Relaxed structures from a DFT study of the etch step (*Si)SiH(OH)2 + HCl(g) → *SiH + SiHCl(OH)2(g) (HCl breaking the last Si-Si back bond) on Si(111), with one H on each top Si atom

They can include metastable forms, forms that only their symmetry keeps from distorting, and reference structures, such as a clean host or a free molecule. Many lattices were held, and may come from another functional. Learned potentials proposed many of the starting structures, and made any amorphous part.

A slab (20 H, 2 O and 55 Si atoms), relaxed in r2SCAN+rVV10 with the first 27 atoms held:
77
Lattice="11.531 0 0 -5.7655 9.9861 0 0 0 25" pbc="T T F"
H 1.922 1.11 6
H 5.765 1.11 6
H 9.609 1.11 6
H 0 4.438 6
H 3.844 4.438 6
H 7.687 4.438 6
H -1.922 7.767 6
H 1.922 7.767 6
H 5.766 7.767 6
Si 1.922 1.11 7.496
Si 5.765 1.11 7.496
Si 9.609 1.11 7.496
Si 0 4.438 7.496
Si 3.844 4.438 7.496
Si 7.687 4.438 7.496
Si -1.922 7.767 7.496
Si 1.922 7.767 7.496
Si 5.766 7.767 7.496
Si 0 0 8.28
Si 3.844 0 8.28
Si 7.687 0 8.28
Si -1.922 3.329 8.28
Si 1.922 3.329 8.28
Si 5.766 3.329 8.28
Si -3.844 6.657 8.28
Si 0 6.657 8.28
Si 3.844 6.657 8.28
Si 0 0 10.628
Si 3.845 0.002 10.626
Si 7.688 0.001 10.629
Si 1.925 3.328 10.63
Si 5.767 3.327 10.63
Si 9.609 3.327 10.629
Si -3.842 6.658 10.627
Si 0.001 6.656 10.624
Si 3.845 6.656 10.63
Si 0.002 2.219 11.414
Si 3.847 2.217 11.419
Si 7.689 2.218 11.422
Si -1.919 5.547 11.408
Si 1.922 5.548 11.414
Si 5.769 5.547 11.414
Si -3.841 8.878 11.408
Si 0.001 8.874 11.405
Si 3.845 8.875 11.414
Si 0.003 8.877 13.749
Si 0.003 2.219 13.765
Si 3.852 2.219 13.772
Si 7.687 2.218 13.776
Si -1.92 5.547 13.755
Si 1.925 5.548 13.765
Si 5.767 5.536 13.766
Si -3.833 8.881 13.758
Si 3.839 8.877 13.766
Si 1.926 1.111 14.526
Si 5.77 1.099 14.535
Si 9.614 1.109 14.529
Si 0.001 4.439 14.523
Si 3.84 4.435 14.54
Si 7.696 4.439 14.533
Si -1.914 7.765 14.516
Si 1.917 7.767 14.527
Si 5.772 7.767 14.499
H 1.922 1.102 16.022
H 5.773 1.057 16.026
H 9.621 1.102 16.024
H -0.008 4.441 16.018
H 7.718 4.459 16.025
H -1.916 7.766 16.012
H 1.906 7.779 16.021
H 5.795 7.786 16.003
Si 3.894 4.5 16.881
H 4.652 6.623 17.037
O 5.2 3.571 17.261
O 4.002 6.039 17.444
H 2.672 3.975 17.537
H 5.346 3.355 18.186

A slab (20 H, 2 O and 55 Si atoms), relaxed in r2SCAN+rVV10 with the first 27 atoms held:
77
Lattice="11.531 0 0 -5.7655 9.9861 0 0 0 25" pbc="T T F"
H 1.922 1.11 6
H 5.765 1.11 6
H 9.609 1.11 6
H 0 4.438 6
H 3.844 4.438 6
H 7.687 4.438 6
H -1.922 7.767 6
H 1.922 7.767 6
H 5.766 7.767 6
Si 1.922 1.11 7.496
Si 5.765 1.11 7.496
Si 9.609 1.11 7.496
Si 0 4.438 7.496
Si 3.844 4.438 7.496
Si 7.687 4.438 7.496
Si -1.922 7.767 7.496
Si 1.922 7.767 7.496
Si 5.766 7.767 7.496
Si 0 0 8.28
Si 3.844 0 8.28
Si 7.687 0 8.28
Si -1.922 3.329 8.28
Si 1.922 3.329 8.28
Si 5.766 3.329 8.28
Si -3.844 6.657 8.28
Si 0 6.657 8.28
Si 3.844 6.657 8.28
Si 0.001 0 10.628
Si 3.843 0.001 10.627
Si 7.688 0 10.629
Si 1.922 3.327 10.629
Si 5.764 3.328 10.63
Si 9.609 3.326 10.629
Si -3.844 6.658 10.627
Si 0 6.658 10.626
Si 3.845 6.656 10.628
Si 0 2.218 11.417
Si 3.844 2.216 11.418
Si 7.687 2.219 11.417
Si -1.921 5.547 11.408
Si 1.921 5.548 11.408
Si 5.767 5.547 11.415
Si -3.842 8.876 11.412
Si -0.001 8.877 11.409
Si 3.846 8.875 11.414
Si 0.002 2.216 13.768
Si 3.842 2.223 13.769
Si 7.685 2.213 13.771
Si 1.927 5.54 13.757
Si 5.753 5.547 13.766
Si -1.917 5.551 13.757
Si -3.845 8.877 13.76
Si -0.008 8.883 13.758
Si 3.851 8.878 13.765
Si 1.924 1.107 14.53
Si 5.761 1.11 14.536
Si 9.611 1.109 14.531
Si 0.001 4.438 14.523
Si 7.689 4.441 14.507
Si -1.924 7.767 14.522
Si 1.919 7.768 14.498
Si 5.771 7.766 14.531
Si 3.839 4.435 14.554
H 1.92 1.097 16.024
H 5.766 1.094 16.029
H 9.612 1.101 16.026
H 0.001 4.447 16.018
H 7.719 4.455 16.007
H -1.922 7.762 16.017
H 1.903 7.779 16.001
H 5.778 7.773 16.025
Si 3.863 4.467 16.909
H 3.122 6.612 17.015
H 6.083 4.203 17.19
O 3.748 6.016 17.441
H 2.793 3.609 17.468
O 5.25 3.822 17.486

A slab (20 H, 2 O and 55 Si atoms), relaxed in r2SCAN+rVV10 with the first 27 atoms held:
77
Lattice="11.531 0 0 -5.7655 9.9861 0 0 0 25" pbc="T T F"
H 1.922 1.11 6
H 5.765 1.11 6
H 9.609 1.11 6
H 0 4.438 6
H 3.844 4.438 6
H 7.687 4.438 6
H -1.922 7.767 6
H 1.922 7.767 6
H 5.766 7.767 6
Si 1.922 1.11 7.496
Si 5.765 1.11 7.496
Si 9.609 1.11 7.496
Si 0 4.438 7.496
Si 3.844 4.438 7.496
Si 7.687 4.438 7.496
Si -1.922 7.767 7.496
Si 1.922 7.767 7.496
Si 5.766 7.767 7.496
Si 0 0 8.28
Si 3.844 0 8.28
Si 7.687 0 8.28
Si -1.922 3.329 8.28
Si 1.922 3.329 8.28
Si 5.766 3.329 8.28
Si -3.844 6.657 8.28
Si 0 6.657 8.28
Si 3.844 6.657 8.28
Si -0.001 0 10.629
Si 7.688 0 10.629
Si -1.921 3.328 10.629
Si 1.923 3.33 10.629
Si 5.768 3.327 10.628
Si -3.841 6.658 10.626
Si 0.003 6.656 10.627
Si 3.843 6.656 10.629
Si -1.921 9.984 10.626
Si 0.002 2.219 11.416
Si 3.845 2.215 11.409
Si 7.69 2.218 11.417
Si -1.919 5.548 11.411
Si 1.922 5.548 11.42
Si 5.769 5.548 11.408
Si -3.844 8.876 11.412
Si 0.001 8.874 11.411
Si 3.844 8.875 11.415
Si -0.003 2.224 13.767
Si 3.853 2.225 13.756
Si 7.69 2.218 13.769
Si -1.917 5.546 13.759
Si 1.929 5.543 13.772
Si 5.765 5.537 13.756
Si -3.838 8.873 13.765
Si 0.004 8.873 13.76
Si 3.838 8.876 13.767
Si 1.926 1.113 14.508
Si 5.767 1.104 14.524
Si 9.612 1.107 14.531
Si 0.002 4.441 14.535
Si 3.849 4.435 14.542
Si 7.694 4.44 14.523
Si -1.916 7.764 14.525
Si 1.92 7.762 14.534
Si 5.765 7.761 14.507
H 1.928 1.103 16.011
H 5.761 1.097 16.019
H 9.614 1.107 16.026
H -0.014 4.44 16.028
H 7.695 4.448 16.019
H -1.918 7.765 16.02
H 1.913 7.776 16.027
H 5.774 7.762 16.01
Si 3.888 4.405 16.893
H 2.344 2.803 17.248
H 4.498 6.552 17.209
H 5.108 3.681 17.349
O 2.532 3.714 17.495
O 3.832 5.923 17.502

A slab (20 H, 2 O and 55 Si atoms), relaxed in r2SCAN+rVV10 with the first 27 atoms held:
77
Lattice="11.531 0 0 -5.7655 9.9861 0 0 0 25" pbc="T T F"
H 1.922 1.11 6
H 5.765 1.11 6
H 9.609 1.11 6
H 0 4.438 6
H 3.844 4.438 6
H 7.687 4.438 6
H -1.922 7.767 6
H 1.922 7.767 6
H 5.766 7.767 6
Si 1.922 1.11 7.496
Si 5.765 1.11 7.496
Si 9.609 1.11 7.496
Si 0 4.438 7.496
Si 3.844 4.438 7.496
Si 7.687 4.438 7.496
Si -1.922 7.767 7.496
Si 1.922 7.767 7.496
Si 5.766 7.767 7.496
Si 0 0 8.28
Si 3.844 0 8.28
Si 7.687 0 8.28
Si -1.922 3.329 8.28
Si 1.922 3.329 8.28
Si 5.766 3.329 8.28
Si -3.844 6.657 8.28
Si 0 6.657 8.28
Si 3.844 6.657 8.28
Si 0 -0.001 10.627
Si 3.845 -0.001 10.628
Si 7.687 0.001 10.628
Si -1.922 3.328 10.628
Si 1.924 3.327 10.628
Si 5.766 3.33 10.629
Si 0.001 6.657 10.627
Si 3.845 6.656 10.629
Si 7.686 6.658 10.628
Si 0.001 2.218 11.41
Si 3.846 2.216 11.414
Si 7.688 2.219 11.414
Si -1.922 5.548 11.409
Si 1.922 5.547 11.412
Si 5.767 5.548 11.419
Si -3.842 8.877 11.413
Si 0.001 8.875 11.413
Si 3.844 8.876 11.411
Si 0.001 2.212 13.76
Si 3.848 2.225 13.763
Si 7.688 2.219 13.764
Si 1.937 5.545 13.761
Si 5.76 5.536 13.772
Si -1.93 5.551 13.758
Si -3.839 8.879 13.765
Si 0.002 8.876 13.763
Si 3.841 8.877 13.761
Si 1.928 1.113 14.526
Si 5.768 1.108 14.527
Si 9.609 1.109 14.526
Si -0.001 4.439 14.495
Si 7.689 4.435 14.534
Si -1.919 7.767 14.527
Si 1.923 7.764 14.526
Si 5.766 7.766 14.511
Si 3.843 4.432 14.563
H 1.922 1.119 16.022
H 5.778 1.1 16.021
H 9.612 1.107 16.021
H -0.025 4.431 15.998
H 7.7 4.432 16.027
H -1.922 7.762 16.021
H 1.928 7.763 16.021
H 5.766 7.794 16.011
Si 3.848 4.424 16.933
H 1.603 4.765 16.976
H 5.054 6.305 17.264
H 4.183 3.076 17.449
O 2.396 4.939 17.494
O 5.026 5.383 17.54

A slab (20 H, 2 O and 55 Si atoms), relaxed in r2SCAN+rVV10 with the first 27 atoms held:
77
Lattice="11.531 0 0 -5.7655 9.9861 0 0 0 27.5" pbc="T T F"
H 1.922 1.11 6
H 5.765 1.11 6
H 9.609 1.11 6
H 0 4.438 6
H 3.844 4.438 6
H 7.687 4.438 6
H -1.922 7.767 6
H 1.922 7.767 6
H 5.766 7.767 6
Si 1.922 1.11 7.496
Si 5.765 1.11 7.496
Si 9.609 1.11 7.496
Si 0 4.438 7.496
Si 3.844 4.438 7.496
Si 7.687 4.438 7.496
Si -1.922 7.767 7.496
Si 1.922 7.767 7.496
Si 5.766 7.767 7.496
Si 0 0 8.28
Si 3.844 0 8.28
Si 7.687 0 8.28
Si -1.922 3.329 8.28
Si 1.922 3.329 8.28
Si 5.766 3.329 8.28
Si -3.844 6.657 8.28
Si 0 6.657 8.28
Si 3.844 6.657 8.28
Si 0 0 10.627
Si 3.845 0 10.626
Si 7.688 0.001 10.628
Si 1.924 3.327 10.63
Si 5.766 3.327 10.63
Si 9.607 3.326 10.629
Si -3.842 6.656 10.627
Si 0.002 6.654 10.624
Si 3.845 6.656 10.629
Si 0.001 2.218 11.414
Si 3.846 2.216 11.419
Si 7.687 2.218 11.422
Si -1.919 5.546 11.407
Si 1.923 5.547 11.413
Si 5.769 5.548 11.414
Si -3.842 8.876 11.408
Si 0.001 8.873 11.404
Si 3.844 8.875 11.415
Si 0.002 8.876 13.749
Si 0.003 2.22 13.764
Si 3.852 2.217 13.771
Si 7.686 2.218 13.776
Si -1.92 5.546 13.754
Si 1.926 5.548 13.762
Si 5.767 5.537 13.766
Si -3.833 8.879 13.757
Si 3.838 8.878 13.767
Si 1.925 1.11 14.524
Si 5.769 1.098 14.535
Si 9.612 1.111 14.528
Si 0.002 4.44 14.522
Si 3.841 4.435 14.538
Si 7.697 4.44 14.534
Si -1.914 7.763 14.517
Si 1.917 7.766 14.526
Si 5.771 7.768 14.5
H 1.92 1.102 16.02
H 5.772 1.055 16.026
H 9.613 1.11 16.024
H -0.005 4.442 16.017
H 7.72 4.46 16.026
H -1.916 7.765 16.012
H 1.906 7.776 16.02
H 5.795 7.788 16.004
Si 3.898 4.499 16.877
H 4.653 6.622 17.045
O 5.211 3.579 17.253
O 3.998 6.037 17.445
H 2.68 3.967 17.535
H 5.373 3.372 18.178

A slab (1 Cl, 21 H, 2 O and 55 Si atoms), relaxed in r2SCAN+rVV10 with the first 27 atoms held:
79
Lattice="11.531 0 0 -5.7655 9.9861 0 0 0 27.5" pbc="T T F"
H 1.922 1.11 6
H 5.765 1.11 6
H 9.609 1.11 6
H 0 4.438 6
H 3.844 4.438 6
H 7.687 4.438 6
H -1.922 7.767 6
H 1.922 7.767 6
H 5.766 7.767 6
Si 1.922 1.11 7.496
Si 5.765 1.11 7.496
Si 9.609 1.11 7.496
Si 0 4.438 7.496
Si 3.844 4.438 7.496
Si 7.687 4.438 7.496
Si -1.922 7.767 7.496
Si 1.922 7.767 7.496
Si 5.766 7.767 7.496
Si 0 0 8.28
Si 3.844 0 8.28
Si 7.687 0 8.28
Si -1.922 3.329 8.28
Si 1.922 3.329 8.28
Si 5.766 3.329 8.28
Si -3.844 6.657 8.28
Si 0 6.657 8.28
Si 3.844 6.657 8.28
Si 3.846 0.002 10.626
Si 7.688 0.002 10.628
Si 11.529 0 10.627
Si 1.924 3.329 10.63
Si 5.767 3.328 10.631
Si 9.607 3.329 10.628
Si -3.843 6.656 10.627
Si 0 6.656 10.624
Si 3.844 6.655 10.628
Si 0 2.22 11.41
Si 3.845 2.218 11.42
Si 7.689 2.219 11.42
Si -1.921 5.548 11.411
Si 1.92 5.549 11.412
Si 5.768 5.548 11.416
Si -3.842 8.877 11.406
Si 0 8.875 11.405
Si 3.844 8.874 11.413
Si -0.01 2.226 13.761
Si 3.857 2.232 13.773
Si 7.689 2.223 13.773
Si -1.924 5.548 13.76
Si 1.926 5.549 13.757
Si 5.764 5.537 13.768
Si -3.834 8.872 13.755
Si 0.003 8.88 13.75
Si 3.836 8.876 13.764
Si 1.922 1.113 14.491
Si 5.773 1.104 14.53
Si 9.609 1.105 14.53
Si 0.002 4.445 14.523
Si 7.692 4.44 14.54
Si -1.912 7.767 14.522
Si 1.915 7.765 14.527
Si 5.769 7.767 14.503
Si 3.836 4.448 14.552
H 1.888 1.109 15.997
H 5.789 1.067 16.021
H 9.616 1.095 16.026
H -0.005 4.44 16.017
H 7.704 4.452 16.032
H -1.917 7.775 16.017
H 1.905 7.775 16.02
H 5.794 7.791 16.005
Si 3.849 4.473 16.901
H 4.651 6.578 17.08
H 3.007 0.829 17.335
O 5.121 3.563 17.392
O 3.958 6.015 17.441
H 2.582 3.945 17.463
H 4.924 2.736 17.85
Cl 3.743 0.673 18.385

A slab (1 Cl, 21 H, 2 O and 55 Si atoms), relaxed in r2SCAN+rVV10 with the first 27 atoms held:
79
Lattice="11.531 0 0 -5.7655 9.9861 0 0 0 27.5" pbc="T T F"
H 1.922 1.11 6
H 5.765 1.11 6
H 9.609 1.11 6
H 0 4.438 6
H 3.844 4.438 6
H 7.687 4.438 6
H -1.922 7.767 6
H 1.922 7.767 6
H 5.766 7.767 6
Si 1.922 1.11 7.496
Si 5.765 1.11 7.496
Si 9.609 1.11 7.496
Si 0 4.438 7.496
Si 3.844 4.438 7.496
Si 7.687 4.438 7.496
Si -1.922 7.767 7.496
Si 1.922 7.767 7.496
Si 5.766 7.767 7.496
Si 0 0 8.28
Si 3.844 0 8.28
Si 7.687 0 8.28
Si -1.922 3.329 8.28
Si 1.922 3.329 8.28
Si 5.766 3.329 8.28
Si -3.844 6.657 8.28
Si 0 6.657 8.28
Si 3.844 6.657 8.28
Si 0 0.001 10.627
Si 3.845 0.001 10.626
Si 7.687 0.002 10.629
Si -1.923 3.329 10.628
Si 1.922 3.33 10.627
Si 5.766 3.329 10.629
Si 0 6.66 10.626
Si 3.844 6.657 10.629
Si 7.686 6.656 10.629
Si 0.001 2.22 11.412
Si 3.844 2.218 11.412
Si 7.688 2.22 11.417
Si -1.92 5.549 11.41
Si 1.921 5.549 11.41
Si 5.765 5.547 11.419
Si -3.842 8.877 11.408
Si 0.001 8.878 11.415
Si 3.844 8.877 11.412
Si 0.001 2.221 13.762
Si 3.845 2.218 13.76
Si 7.687 2.221 13.769
Si -1.92 5.549 13.758
Si 5.763 5.538 13.774
Si 1.921 5.55 13.757
Si -3.833 8.881 13.756
Si 0.003 8.881 13.765
Si 3.837 8.881 13.763
Si 1.923 1.111 14.523
Si 5.765 1.112 14.532
Si 9.612 1.112 14.526
Si 0.002 4.44 14.522
Si 3.832 4.433 14.524
Si 7.696 4.441 14.53
Si -1.917 7.766 14.524
Si 1.921 7.765 14.529
Si 5.77 7.771 14.497
H 1.925 1.106 16.018
H 5.762 1.111 16.027
H 9.615 1.108 16.022
H 0.002 4.442 16.017
H 3.806 4.427 16.014
H 7.712 4.448 16.023
H -1.924 7.765 16.019
H 1.924 7.763 16.023
H 5.802 7.801 15.999
H 4.785 6.88 17.2
O 4.258 6.479 17.903
Cl 5.64 3.775 18.343
Si 5.02 5.615 19.04
O 6.343 6.424 19.541
H 7.109 5.914 19.812
H 4.038 5.373 20.101

A slab (1 Cl, 21 H, 2 O and 55 Si atoms), relaxed in r2SCAN+rVV10 with the first 27 atoms held:
79
Lattice="11.531 0 0 -5.7655 9.9861 0 0 0 27.5" pbc="T T F"
H 1.922 1.11 6
H 5.765 1.11 6
H 9.609 1.11 6
H 0 4.438 6
H 3.844 4.438 6
H 7.687 4.438 6
H -1.922 7.767 6
H 1.922 7.767 6
H 5.766 7.767 6
Si 1.922 1.11 7.496
Si 5.765 1.11 7.496
Si 9.609 1.11 7.496
Si 0 4.438 7.496
Si 3.844 4.438 7.496
Si 7.687 4.438 7.496
Si -1.922 7.767 7.496
Si 1.922 7.767 7.496
Si 5.766 7.767 7.496
Si 0 0 8.28
Si 3.844 0 8.28
Si 7.687 0 8.28
Si -1.922 3.329 8.28
Si 1.922 3.329 8.28
Si 5.766 3.329 8.28
Si -3.844 6.657 8.28
Si 0 6.657 8.28
Si 3.844 6.657 8.28
Si 0.002 0.001 10.627
Si 3.844 0 10.627
Si -1.92 3.328 10.627
Si 1.924 3.327 10.628
Si 5.764 3.328 10.629
Si -3.845 6.657 10.628
Si -0.004 6.657 10.626
Si 3.844 6.657 10.628
Si 1.923 9.985 10.628
Si 0.002 2.219 11.414
Si 3.845 2.216 11.418
Si 7.689 2.22 11.408
Si -1.925 5.546 11.415
Si 1.919 5.549 11.406
Si 5.766 5.547 11.415
Si -3.841 8.876 11.413
Si 0 8.875 11.411
Si 3.846 8.876 11.413
Si 0.007 2.217 13.765
Si 3.844 2.216 13.768
Si 7.69 2.213 13.755
Si 1.922 5.543 13.752
Si 5.755 5.55 13.766
Si -1.922 5.551 13.767
Si -3.84 8.878 13.762
Si -0.005 8.878 13.76
Si 3.853 8.878 13.764
Si 1.925 1.105 14.536
Si 5.772 1.108 14.524
Si 9.614 1.111 14.524
Si 0.001 4.436 14.525
Si 3.836 4.434 14.536
Si 7.682 4.434 14.51
Si -1.922 7.768 14.533
Si 1.923 7.767 14.504
Si 5.774 7.769 14.53
H 1.919 1.098 16.029
H 5.802 1.097 16.015
H 9.614 1.11 16.018
H 0.009 4.444 16.021
H 7.685 4.428 16.013
H -1.919 7.769 16.027
H 1.914 7.773 16.006
H 5.777 7.775 16.024
Si 3.792 4.448 16.885
H 3.249 6.643 17.067
H 5.983 3.952 17.243
H 2.648 3.668 17.412
O 5.103 3.661 17.509
O 3.827 5.981 17.461
H 4.763 1.966 18.186
Cl 4.352 0.789 18.554

A slab (1 Cl, 21 H, 2 O and 55 Si atoms), relaxed in r2SCAN+rVV10 with the first 27 atoms held:
79
Lattice="11.531 0 0 -5.7655 9.9861 0 0 0 27.5" pbc="T T F"
H 1.922 1.11 6
H 5.765 1.11 6
H 9.609 1.11 6
H 0 4.438 6
H 3.844 4.438 6
H 7.687 4.438 6
H -1.922 7.767 6
H 1.922 7.767 6
H 5.766 7.767 6
Si 1.922 1.11 7.496
Si 5.765 1.11 7.496
Si 9.609 1.11 7.496
Si 0 4.438 7.496
Si 3.844 4.438 7.496
Si 7.687 4.438 7.496
Si -1.922 7.767 7.496
Si 1.922 7.767 7.496
Si 5.766 7.767 7.496
Si 0 0 8.28
Si 3.844 0 8.28
Si 7.687 0 8.28
Si -1.922 3.329 8.28
Si 1.922 3.329 8.28
Si 5.766 3.329 8.28
Si -3.844 6.657 8.28
Si 0 6.657 8.28
Si 3.844 6.657 8.28
Si 3.845 0.001 10.626
Si 7.687 0.002 10.629
Si 11.529 0.001 10.628
Si 1.924 3.33 10.629
Si 5.766 3.329 10.631
Si 9.607 3.329 10.628
Si -0.001 6.655 10.624
Si 3.843 6.657 10.629
Si 7.687 6.656 10.627
Si 0 2.221 11.41
Si 3.845 2.217 11.417
Si 7.688 2.22 11.421
Si -1.922 5.548 11.413
Si 1.92 5.549 11.412
Si 5.767 5.548 11.416
Si -3.843 8.876 11.408
Si 0 8.873 11.404
Si 3.843 8.876 11.414
Si 0.003 8.876 13.749
Si -0.006 2.228 13.76
Si 3.858 2.228 13.77
Si 7.688 2.223 13.774
Si -1.925 5.546 13.761
Si 1.927 5.549 13.76
Si 5.762 5.537 13.768
Si -3.836 8.871 13.759
Si 3.836 8.878 13.766
Si 1.923 1.113 14.494
Si 5.773 1.099 14.528
Si 9.611 1.11 14.528
Si 0.002 4.446 14.525
Si 3.837 4.442 14.55
Si 7.69 4.441 14.541
Si -1.913 7.765 14.522
Si 1.916 7.765 14.528
Si 5.765 7.766 14.507
H 1.891 1.11 15.999
H 5.788 1.053 16.018
H 9.621 1.11 16.024
H -0.003 4.441 16.019
H 7.702 4.454 16.034
H -1.915 7.774 16.017
H 1.906 7.774 16.021
H 5.787 7.784 16.009
Si 3.861 4.43 16.896
H 4.657 6.536 17.098
H 3.033 0.774 17.344
O 5.131 3.495 17.348
H 2.6 3.893 17.465
O 3.98 5.96 17.467
H 4.937 2.697 17.855
Cl 3.763 0.604 18.395

A slab (1 Cl, 21 H, 2 O and 55 Si atoms), relaxed in r2SCAN+rVV10 with the first 27 atoms held:
79
Lattice="11.531 0 0 -5.7655 9.9861 0 0 0 27.5" pbc="T T F"
H 1.922 1.11 6
H 5.765 1.11 6
H 9.609 1.11 6
H 0 4.438 6
H 3.844 4.438 6
H 7.687 4.438 6
H -1.922 7.767 6
H 1.922 7.767 6
H 5.766 7.767 6
Si 1.922 1.11 7.496
Si 5.765 1.11 7.496
Si 9.609 1.11 7.496
Si 0 4.438 7.496
Si 3.844 4.438 7.496
Si 7.687 4.438 7.496
Si -1.922 7.767 7.496
Si 1.922 7.767 7.496
Si 5.766 7.767 7.496
Si 0 0 8.28
Si 3.844 0 8.28
Si 7.687 0 8.28
Si -1.922 3.329 8.28
Si 1.922 3.329 8.28
Si 5.766 3.329 8.28
Si -3.844 6.657 8.28
Si 0 6.657 8.28
Si 3.844 6.657 8.28
Si 0.001 0 10.624
Si 3.843 0.003 10.629
Si -1.92 3.328 10.628
Si 1.924 3.328 10.63
Si 5.763 3.327 10.63
Si -3.841 6.655 10.626
Si 0 6.659 10.628
Si 3.845 6.656 10.628
Si 1.921 9.984 10.627
Si 0.002 2.218 11.411
Si 3.843 2.218 11.429
Si 7.688 2.218 11.408
Si -1.919 5.547 11.415
Si 1.922 5.548 11.412
Si 5.77 5.547 11.411
Si -3.843 8.874 11.404
Si -0.002 8.878 11.415
Si 3.846 8.876 11.408
Si -3.844 8.876 13.748
Si 0.006 2.213 13.76
Si 3.838 2.22 13.786
Si 7.688 2.21 13.755
Si -1.91 5.55 13.766
Si 1.928 5.54 13.762
Si 5.763 5.549 13.76
Si -0.007 8.879 13.767
Si 3.854 8.878 13.756
Si 1.918 1.097 14.535
Si 5.767 1.111 14.534
Si 9.613 1.109 14.52
Si 0.007 4.428 14.529
Si 3.85 4.442 14.547
Si 7.695 4.433 14.5
Si -1.929 7.769 14.526
Si 1.927 7.769 14.5
Si 5.773 7.766 14.523
H 1.892 1.058 16.025
H 5.785 1.115 16.03
H 9.609 1.109 16.015
H 0.011 4.419 16.023
H 7.722 4.414 16.001
H -1.943 7.779 16.019
H 1.952 7.793 16.001
H 5.771 7.771 16.017
Si 3.852 4.56 16.893
H 6.107 4.417 17.128
O 3.197 3.132 17.375
H 3.043 5.695 17.403
H 0.891 6.946 17.352
O 5.34 4.853 17.514
Cl 0.011 6.682 18.249
H 2.944 3.037 18.298

A slab (1 Cl, 21 H, 2 O and 55 Si atoms), relaxed in r2SCAN+rVV10 with the first 27 atoms held:
79
Lattice="11.531 0 0 -5.7655 9.9861 0 0 0 27.5" pbc="T T F"
H 1.922 1.11 6
H 5.765 1.11 6
H 9.609 1.11 6
H 0 4.438 6
H 3.844 4.438 6
H 7.687 4.438 6
H -1.922 7.767 6
H 1.922 7.767 6
H 5.766 7.767 6
Si 1.922 1.11 7.496
Si 5.765 1.11 7.496
Si 9.609 1.11 7.496
Si 0 4.438 7.496
Si 3.844 4.438 7.496
Si 7.687 4.438 7.496
Si -1.922 7.767 7.496
Si 1.922 7.767 7.496
Si 5.766 7.767 7.496
Si 0 0 8.28
Si 3.844 0 8.28
Si 7.687 0 8.28
Si -1.922 3.329 8.28
Si 1.922 3.329 8.28
Si 5.766 3.329 8.28
Si -3.844 6.657 8.28
Si 0 6.657 8.28
Si 3.844 6.657 8.28
Si 3.845 0 10.626
Si 7.687 0.001 10.629
Si 11.529 0 10.627
Si 1.925 3.329 10.629
Si 5.766 3.327 10.631
Si 9.607 3.328 10.628
Si -0.001 6.655 10.624
Si 3.844 6.657 10.629
Si 7.687 6.655 10.627
Si 0 2.22 11.41
Si 3.846 2.216 11.419
Si 7.688 2.218 11.421
Si -1.922 5.547 11.412
Si 1.921 5.549 11.412
Si 5.766 5.547 11.417
Si -3.843 8.876 11.407
Si 0 8.873 11.404
Si 3.844 8.875 11.415
Si 0.002 8.874 13.749
Si -0.007 2.226 13.759
Si 3.858 2.227 13.771
Si 7.687 2.22 13.775
Si -1.926 5.545 13.76
Si 1.926 5.548 13.76
Si 5.762 5.536 13.768
Si -3.836 8.869 13.757
Si 3.837 8.877 13.767
Si 1.922 1.111 14.492
Si 5.772 1.097 14.53
Si 9.611 1.109 14.529
Si 0.001 4.444 14.523
Si 3.836 4.442 14.549
Si 7.689 4.438 14.54
Si -1.914 7.764 14.522
Si 1.916 7.765 14.528
Si 5.766 7.765 14.507
H 5.785 1.047 16.021
H 1.888 1.107 15.998
H 9.622 1.109 16.024
H -0.005 4.44 16.018
H 7.703 4.453 16.033
H -1.916 7.774 16.017
H 1.906 7.773 16.021
H 5.791 7.783 16.009
Si 3.861 4.428 16.896
H 4.663 6.529 17.113
H 3.011 0.809 17.345
O 5.128 3.482 17.333
H 2.599 3.892 17.463
O 3.984 5.952 17.479
H 4.935 2.696 17.859
Cl 3.71 0.637 18.417

A free molecule (1 Cl, 3 H, 2 O and 1 Si atoms), relaxed in r2SCAN+rVV10:
7
pbc="F F F"
Si -0.34 -0.049 0.17
H -1.488 0.188 1.049
O 1.038 0.648 0.69
H 1.621 0.131 1.25
O -0.74 0.57 -1.272
H -0.071 0.592 -1.961
Cl -0.02 -2.079 0.075

A free molecule (1 Cl, 3 H, 2 O and 1 Si atoms), relaxed in r2SCAN+rVV10:
7
pbc="F F F"
Si 0.192 0.199 0.323
H 1.001 1.031 1.212
O 1.221 -0.71 -0.546
H 0.925 -1.552 -0.898
O -0.732 1.204 -0.559
H -1.562 0.884 -0.919
Cl -1.044 -1.057 1.388
